Relaxed structures: amorphous Zn33Ga30In23Al14 oxide

A learned potential made each cell by melting and quenching, and DFT then relaxed it at 0 K.

A cell of the glass, with its volume free (Al6Ga12In10O56Zn14), relaxed in r2SCAN+rVV10:
98
Lattice="10.629 0 0 0 10.629 0 0 0 10.629" pbc="T T T"
Zn 4.837 7.257 0.152
O 8.334 6.489 0.318
Ga 10.46 2.314 0.384
O 1.724 2.394 0.497
Zn 2.484 4.311 0.472
Al 7.747 8.144 0.566
Al 9.609 5.435 0.9
O 4.051 0.041 1.037
O 6.08 8.541 0.981
Zn 6.115 2.722 1.071
O 6.94 0.565 1.234
O 9.608 3.704 1.253
O 1.562 8.859 1.401
O 9.821 1.047 1.515
O 4.15 3.319 1.504
Zn 2.468 7.166 1.548
O 4.367 6.67 1.927
O 8.61 8.974 1.874
Ga 5.566 10.072 1.931
Al 8.479 0.079 2.074
In 3.058 1.609 2.107
O 2.169 5.198 2.358
O 10.183 6.123 2.425
O 7.265 3.017 2.544
In 4.145 4.846 2.976
Ga 1.401 9.684 3.043
In 9.33 2.635 3.146
O 7.303 6.478 3.129
Zn 5.659 7.433 3.251
O 1.624 0.85 3.359
O 4.636 1.057 3.51
Ga 0.76 5.246 3.546
In 9.044 7.596 3.453
O 5.649 9.314 3.644
Zn 7.188 4.717 3.709
O 8.443 0.706 3.781
O 0.439 3.469 3.921
O 2.904 8.991 3.912
O 10.564 9.02 3.932
In 6.516 1.921 4.227
O 5.421 3.773 4.254
Ga 4.214 10.159 4.547
O 4.533 6.297 4.581
Zn 2.959 7.281 4.648
O 8.24 3.426 4.907
O 1.328 6.41 4.85
O 8.094 8.737 5.121
O 9.236 6.242 5.302
In 9.741 10.208 5.395
In 1.098 2.795 5.806
O 6.129 0.698 5.869
O 2.821 4.031 5.921
In 5.051 4.787 6.026
O 7.019 5.496 6.1
Al 8.691 4.624 6.156
Ga 7.681 7.211 6.219
Ga 6.981 9.796 6.315
O 3.68 10.194 6.323
O 10.304 1.337 6.366
In 0.165 7.052 6.448
O 10.417 4.252 6.669
O 6.161 8.235 6.794
O 0.405 9.1 6.852
In 4.518 1.309 7.202
Zn 1.908 10.254 7.238
O 2.32 1.67 7.276
O 5.56 3.119 7.31
O 8.545 10.148 7.296
Ga 2.562 4.865 7.531
O 4.159 5.797 7.619
O 8.89 7.34 7.734
O 1.365 6.188 7.888
Ga 9.559 1.102 8.094
O 8.248 4.436 8.066
Zn 4.933 7.597 8.077
Ga 6.986 3.119 8.525
Zn 10.178 4.275 8.572
Al 9.445 8.929 8.602
O 7.999 1.67 8.93
O 5.293 0.445 8.966
Zn 7.807 6.193 9.049
Ga 1.978 2.049 9.141
O 0.06 2.437 9.124
O 2.86 3.756 9.061
O 10.204 10.467 9.248
O 2.298 0.165 9.346
Zn 4.812 4.777 9.268
O 5.933 6.413 9.406
O 0.161 8.037 9.537
O 3.885 8.41 9.459
Al 1.11 6.604 9.574
Zn 7.089 0.116 9.736
O 7.983 9.022 9.701
Ga 3.973 10.159 9.883
O 6.066 3.559 10.035
O 0.045 5.293 10.12
Zn 0.922 9.639 10.385
O 2.562 6.197 10.469

A cell of the glass, with its volume free (Al6Ga13In9O56Zn14), relaxed in r2SCAN+rVV10:
98
Lattice="10.7525 0 0 0 10.7525 0 0 0 10.7525" pbc="T T T"
O 10.598 0.737 0.03
O 4.425 3.949 0.083
O 9.33 5.79 0.259
In 7.922 4.103 0.496
O 7.435 8.054 0.845
O 5.025 9.517 1.03
O 7.694 0.442 1.058
O 10.261 9.073 1.101
O 2.687 7.848 1.44
Zn 2.807 0.926 1.548
Ga 6.824 9.672 1.528
Ga 10.471 0.084 1.74
Ga 4.811 3.423 1.814
O 9.219 3.353 2.01
O 6.624 3.594 2.133
Zn 1.068 8.567 2.052
O 4.384 1.691 2.248
Ga 4.217 8.442 2.316
O 1.497 10.668 2.434
Zn 7.897 1.75 2.475
Zn 7.282 7.259 2.601
O 3.776 4.564 2.834
O 5.353 7.112 2.912
Zn 1.938 4.465 3.102
O 9.479 0.607 3.206
Ga 9.51 4.699 3.228
O 0.381 5.577 3.15
O 7.073 9.301 3.331
O 1.477 2.688 3.569
O 8.391 6.143 3.698
O 4.041 9.603 3.791
Zn 4.857 0.838 3.895
Zn 10.42 2.109 4.035
O 0.658 8.65 3.951
Zn 7.07 3.45 4.146
O 6.722 1.499 4.16
In 4.577 5.766 4.319
Ga 0.77 6.894 4.405
Zn 8.52 10.044 4.416
In 2.036 10.193 4.546
O 9.078 3.502 4.649
O 2.55 6.517 4.67
Zn 5.804 8.842 4.933
O 6.095 4.678 5.144
O 3.328 1.067 5.229
Al 2.041 2.462 5.261
O 0.77 1.031 5.494
Ga 8.497 6.691 5.489
O 7.883 8.381 5.631
O 10.361 6.746 5.842
O 4.893 7.32 5.826
O 3.166 3.762 5.902
O 0.668 3.652 6.005
Zn 7.065 1.322 6.134
O 8.839 0.155 6.195
Ga 3.132 7.419 6.22
O 6.06 10.351 6.304
O 2.369 9.076 6.44
Zn 4.321 0.298 6.825
In 9.47 3.749 6.838
Ga 6.619 4.587 6.933
O 8.196 5.565 6.915
Ga 10.447 0.688 6.976
O 7.514 2.948 7.007
Ga 1.66 4.64 7.162
Al 4.034 3.473 7.415
O 1.941 6.499 7.363
In 7.715 9.454 7.454
Ga 0.076 6.901 7.642
O 4.732 1.95 7.727
O 5.066 4.822 7.817
O 10.234 2.154 8.068
O 0.62 10.329 8.087
Al 2.134 9.479 8.174
O 10.684 5.127 8.267
O 2.61 3.733 8.422
O 3.719 10.099 8.525
O 9.629 7.879 8.614
O 6.709 8.132 8.663
O 8.622 10.477 9.08
Zn 4.365 1.214 9.502
O 1.617 8.392 9.503
O 6.021 0.271 9.634
Zn 5.05 5.46 9.702
In 5.161 9.026 9.689
Al 10.124 2.122 9.832
In 10.393 9.526 9.81
O 6.937 5.279 9.907
In 8.021 7.042 9.864
O 4.168 7.172 9.876
Al 7.611 0.784 10.067
O 8.369 2.394 10.083
Ga 0.047 5.191 10.177
In 2.437 3.536 10.444
O 2.8 1.498 10.509
O 0.338 3.41 10.513
Al 2.554 7.246 10.514
O 1.756 5.684 10.615

A cell of the glass, with its volume free (Al5Ga13In10O56Zn14), relaxed in r2SCAN+rVV10:
98
Lattice="10.7838 0 0 0 10.7838 0 0 0 10.7838" pbc="T T T"
O 3.468 3.216 0.063
Ga 1.689 10.131 0.16
O 8.98 4.046 0.25
Ga 4.531 4.691 0.346
O 0.901 7.255 0.331
Zn 7.038 2.988 0.519
O 8.817 7.832 0.586
O 10.63 10.08 0.601
O 5.592 1.658 0.934
O 5.955 8.931 0.936
Ga 10.632 4.286 1.084
In 3.908 7.809 1.227
Zn 6.369 0.009 1.574
O 0.68 2.726 1.553
O 2.541 9.43 1.614
O 8.386 0.464 1.689
O 7.06 6.142 1.73
Ga 7.27 7.953 1.741
Zn 4.178 2.533 2.049
O 4.781 4.438 2.176
Ga 0.868 7.011 2.193
O 7.347 3.392 2.424
O 10.475 5.562 2.356
O 2.575 6.606 2.609
In 9.794 9.918 2.598
O 2.761 1.543 2.779
Ga 6.454 4.893 2.935
Zn 8.524 2.04 3.034
O 5.011 7.586 3.04
Ga 2.359 10.556 3.094
Al 0.986 2.141 3.234
O 0.127 8.293 3.329
O 8.052 8.621 3.279
O 5.437 10.571 3.25
O 0.578 0.35 3.352
O 10.134 2.782 3.801
Zn 3.876 6.095 3.94
Al 4.829 9.096 3.917
Zn 10.095 4.616 4.009
O 3.193 9.567 4.366
O 7.024 5.824 4.497
O 7.777 1.19 4.577
O 1.78 2.997 4.646
Zn 5.942 0.884 4.726
Ga 7.292 7.653 4.7
O 4.687 4.395 4.771
In 10.276 7.846 5.27
O 5.841 8.668 5.306
Ga 3.514 3.115 5.37
O 10.093 5.835 5.387
O 4.38 1.466 5.69
O 3.549 7.07 5.758
Zn 2.351 8.641 5.808
Zn 6.282 4.579 5.89
Al 8.346 1.76 6.125
O 8.414 8.057 6.116
O 7.787 3.459 6.419
O 0.618 9.089 6.393
In 0.897 2.825 6.549
O 10.015 1.453 6.604
Zn 9.031 5.07 6.769
Ga 5.016 7.872 6.778
O 2.829 3.81 6.975
O 7.431 0.537 7.076
Zn 3.16 5.642 7.103
Ga 3.68 0.556 7.187
O 5.436 5.936 7.223
O 1.926 1.083 7.301
O 3.537 9.416 7.281
Zn 7.823 9.371 7.414
O 10.552 4.143 7.592
In 0.23 10.72 7.725
O 6.061 8.76 8.007
O 2.438 6.934 8.332
O 4.835 1.197 8.487
O 8.227 5.341 8.594
Ga 6.621 0.914 8.655
Al 2.891 8.576 8.742
O 9.398 9.684 8.709
Ga 6.351 5.684 8.768
In 9.372 3.368 9.039
O 1.363 9.343 9.244
O 10.553 1.582 9.494
O 7.772 2.068 9.61
Al 5.922 8.799 9.831
O 6.554 7.109 9.906
O 6.96 10.338 9.884
Zn 1.922 5.976 9.961
O 4.091 8.837 9.985
In 10.328 8.37 10.058
O 6.095 4.416 10.151
O 0.754 4.475 10.23
O 2.546 0.776 10.321
Zn 4.322 1.473 10.305
In 8.972 0.389 10.393
In 1.526 2.525 10.395
O 3.711 6.215 10.701
In 8.132 5.925 10.76

A cell of the glass, with its volume free (Al7Ga13In10O59Zn14), relaxed in r2SCAN+rVV10:
103
Lattice="10.8663 0 0 0 10.8663 0 0 0 10.8663" pbc="T T T"
O 1.961 7.707 0.054
O 5.899 0.076 0.259
In 7.099 4.309 0.472
O 8.792 3.107 0.6
Ga 7.372 1.163 0.795
O 3.248 1.918 0.762
Zn 2.011 3.363 0.965
O 5.002 4.488 1.077
In 0.497 6.923 1.245
O 7.691 7.72 1.275
O 9.703 5.729 1.416
Zn 10.346 3.905 1.544
O 3.042 10.134 1.516
O 8.861 0.466 1.613
Ga 8.691 9.419 1.625
O 4.602 7.488 1.752
O 0.679 1.931 1.884
O 6.549 2.371 1.893
Zn 4.641 2.607 1.868
O 1.272 4.854 1.92
O 10.383 8.769 1.93
Zn 2.252 0.853 2.363
Ga 3.195 8.586 2.405
Ga 8.435 6.454 2.47
O 7.17 5.061 2.558
Zn 5.195 5.72 2.648
Ga 10.102 1.231 2.74
Zn 6.007 8.429 2.9
O 1.734 7.565 2.951
O 7.494 9.581 3.104
O 9.526 2.973 3.306
O 3.758 1.782 3.496
In 7.442 3.164 3.614
O 3.863 4.579 3.571
In 2.096 5.605 3.684
Zn 0.392 9.064 3.691
O 4.249 9.053 3.956
O 1.781 10.588 3.968
O 9.044 6.988 4.063
O 9.926 10.846 4.145
O 5.931 6.93 4.378
Al 8.226 10.37 4.491
Zn 3.673 10.86 4.542
Al 4.086 3.161 4.552
O 7.429 1.024 4.773
O 5.805 3.096 4.872
Ga 10.154 3.651 4.944
O 0.629 4.961 5.083
Ga 4.417 7.635 5.238
Zn 0.788 0.542 5.375
O 8.419 4.178 5.402
O 2.902 6.62 5.399
In 7.792 6.423 5.501
O 0.252 8.571 5.587
Al 6.134 1.589 5.759
O 0.163 2.307 5.816
O 8.094 9.212 5.877
O 4.662 0.724 6.078
O 3.293 3.022 6.093
In 1.062 6.773 6.44
Zn 1.497 3.613 6.464
Ga 9.677 8.638 6.716
O 4.835 8.565 6.775
O 2.19 0.253 6.871
O 6.73 5.507 7.017
Ga 7.592 3.883 7.096
O 9.523 6.78 7.053
Zn 6.588 9.199 7.118
Al 3.385 1.604 7.224
O 6.699 2.306 7.252
O 0.967 5.099 7.847
In 3.258 9.468 7.847
O 1.825 7.987 7.939
O 1.99 2.51 8.22
O 8.986 3.741 8.258
O 9.894 9.592 8.268
O 7.036 10.618 8.349
Zn 0.954 0.856 8.452
O 4.362 1.116 8.699
Zn 6.272 6.282 8.679
In 9.855 5.552 8.828
Ga 6.119 1.735 8.927
O 7.005 8.067 8.975
Al 1.527 3.962 9.098
Al 8.755 10.753 9.126
O 10.109 1.071 9.196
In 0.719 8.725 9.528
O 1.96 10.405 9.477
O 4.697 6.098 9.642
O 5.802 3.445 9.702
O 4.465 9.187 9.661
O 7.773 1.473 9.844
Ga 9.436 2.684 9.764
Ga 6.305 9.62 9.849
O 7.87 5.737 9.942
O 10.135 7.285 10.042
O 0.066 3.878 10.085
O 2.758 4.291 10.225
Al 4.46 4.497 10.261
Ga 8.277 7.576 10.335
O 8.339 9.624 10.543
In 3.686 0.152 10.619
Zn 3.85 7.487 10.615

A cell of the glass, with its volume free (Al6Ga12In10O56Zn14), relaxed in r2SCAN+rVV10:
98
Lattice="10.6294 0 0 0 10.6294 0 0 0 10.6294" pbc="T T T"
O 6.279 8.702 0.166
O 0.644 10.324 0.197
O 3.893 6.171 0.291
O 9.922 4.067 0.661
O 6.623 5.393 0.75
Zn 5.579 6.997 0.779
O 1.7 7.796 0.818
O 5.9 1.022 0.88
O 1.487 2.483 1.052
Ga 9.643 10.48 1.115
O 4.28 3.231 1.32
Zn 10.421 7.304 1.262
Zn 7.518 1.93 1.438
Zn 8.546 5.289 1.443
Al 1.709 9.537 1.355
O 9.089 8.783 1.498
Al 10.5 2.846 1.75
O 9.393 1.495 1.805
In 5.316 9.855 1.937
O 3.155 10.41 1.932
Al 2.72 3.273 2.045
Zn 5.707 4.282 2.159
In 3.047 6.629 2.189
O 2.044 4.833 2.381
O 4.763 7.858 2.422
O 7.572 3.631 2.482
O 9.886 6.087 2.767
O 0.727 9.499 2.793
O 7.144 10.303 2.894
Zn 8.207 8.716 3.231
O 0.127 3.357 3.396
O 2.973 2.341 3.538
O 4.658 5.155 3.543
Al 3.153 0.548 3.565
Ga 0.693 5.207 3.642
O 7.313 7.041 3.616
O 1.783 6.937 3.911
Zn 5.506 6.869 4.051
O 4.695 10.505 4.092
Al 7.553 3.164 4.173
O 5.919 2.431 4.264
Ga 0.645 8.469 4.283
Ga 6.57 0.641 4.351
O 8.329 1.641 4.628
Zn 0.791 2.055 4.576
O 1.813 0.442 4.746
O 9.467 8.441 4.745
In 4.187 3.568 4.845
In 8.833 6.266 4.828
O 7.815 4.451 5.276
O 0.118 5.476 5.418
O 4.615 7.397 5.713
O 2.635 4.564 5.95
O 1.577 8.553 5.926
Zn 4.988 9.298 5.87
O 6.647 10.409 6.002
In 2.561 6.675 6.098
Ga 9.024 1.593 6.341
O 0.045 2.434 6.287
Ga 2.004 10.27 6.364
In 8.253 8.937 6.733
O 4.637 2.921 6.754
O 8.413 6.858 6.786
O 3.811 10.499 6.889
O 9.534 10.57 6.889
Zn 5.717 1.351 7.042
In 0.763 4.232 7.037
Zn 7.766 4.186 7.152
Zn 5.674 6.656 7.373
O 7.639 2.171 7.481
O 6.33 8.436 7.753
O 3.887 5.952 7.95
Ga 3.806 4.05 7.988
O 1.197 6.464 8.082
O 1.612 10.625 8.116
O 9.554 4.471 8.186
O 6.719 5.311 8.275
In 9.706 6.596 8.469
O 2.094 3.601 8.624
Al 3.343 10.573 8.631
O 9.303 8.621 8.678
O 5.486 0.458 8.863
In 10.296 10.472 8.864
Ga 5.581 9.235 9.178
Zn 7.316 1.215 9.279
O 10.496 1.969 9.309
O 3.708 8.955 9.303
O 4.952 3.39 9.378
In 2.698 6.997 9.485
Ga 9.394 3.395 9.684
Ga 1.614 2.245 9.81
Ga 6.397 4.437 9.814
O 3.154 1.213 9.851
O 8.527 0.033 10.159
O 7.617 2.996 10.153
Zn 8.22 8.446 10.358
O 9.139 6.606 10.52
Ga 4.654 2.009 10.595

A cell of the glass, with its volume free (Al6Ga13In9O56Zn14), relaxed in r2SCAN+rVV10:
98
Lattice="10.6612 0 0 0 10.6612 0 0 0 10.6612" pbc="T T T"
O 6.414 5.26 0.063
O 5.535 2.629 0.265
In 6.761 7.323 0.282
O 8.484 8.433 0.496
Ga 10.306 8.25 0.682
Ga 3.629 9.041 0.674
O 2.405 7.623 0.785
Zn 8.28 10.309 0.825
O 1.571 2.645 0.853
O 9.093 5.384 1.047
In 1.179 0.596 1.163
O 8.07 2.563 1.165
Ga 7.571 4.384 1.272
O 3.963 4.961 1.581
O 6.623 10.535 1.735
Zn 6.126 1.705 1.844
O 9.752 0.416 1.931
O 1.12 5.36 1.866
Ga 2.729 6.277 2.072
Al 1.281 3.668 2.274
O 6.157 7.657 2.342
Al 9.146 1.976 2.445
O 4.073 9.49 2.417
O 0.035 8.105 2.473
Zn 10.132 6.152 2.705
Al 5.806 9.344 2.68
O 10.417 3.062 2.908
O 6.697 4.266 2.871
Zn 4.42 3.818 3.114
O 1.588 0.176 3.207
O 4.919 1.904 3.329
Zn 10.453 9.789 3.414
O 2.489 3.421 3.503
O 8.487 6.363 3.676
O 2.924 7.103 3.673
Zn 2.633 9.141 3.667
In 6.446 6.227 3.785
O 8.171 1.772 3.857
O 6.12 9.917 4.356
Al 5.279 0.816 4.633
In 2.435 1.726 4.626
Zn 7.068 3.298 4.555
O 0.189 5.384 4.618
O 5.124 4.888 4.676
Zn 10.348 3.519 4.841
O 9.816 9.973 5.212
In 1.597 6.72 5.273
O 3.767 0.317 5.354
O 1.76 8.817 5.425
In 8.241 0.637 5.546
In 9.094 6.17 5.605
O 6.324 1.763 5.711
O 0.765 2.228 5.73
O 8.591 3.913 5.79
O 6.985 7.068 5.802
Zn 6.221 8.816 5.944
Ga 4.143 4.79 6.199
O 3.662 3.033 6.291
Al 0.222 9.191 6.44
O 10.509 7.408 6.527
O 2.861 5.996 6.696
Zn 3.148 9.69 6.674
O 7.263 10.108 7.069
O 4.681 8.542 7.239
O 9.268 1.465 7.332
O 1.367 10.448 7.278
Ga 0.535 1.493 7.368
In 5.135 2.24 7.449
O 5.234 5.566 7.568
Ga 6.806 6.432 7.574
Ga 8.458 3.719 7.668
O 8.536 5.727 7.707
Ga 3.845 6.966 8.014
O 9.887 9.326 8.03
O 6.821 3.087 8.244
Ga 8.671 10.613 8.289
Zn 9.412 7.496 8.408
O 4.647 0.566 8.498
O 2.303 8 8.616
O 7.168 7.77 8.799
In 5.932 9.637 8.778
O 1.098 1.889 9.001
Zn 1.569 9.783 9.133
O 9.216 3.639 9.346
O 3.572 3.261 9.485
O 7.616 0.33 9.718
O 1.188 4.822 9.71
O 3.743 6.047 9.668
Al 1.847 3.196 9.815
Ga 1.912 6.617 9.859
Zn 7.36 2.335 9.95
O 10.574 6.948 9.961
Zn 4.132 1.45 10.194
Ga 10.054 5.051 10.177
O 5.178 8.655 10.441
Ga 4.623 4.524 10.509
O 0.353 9.786 10.602
O 2.912 10.633 10.659
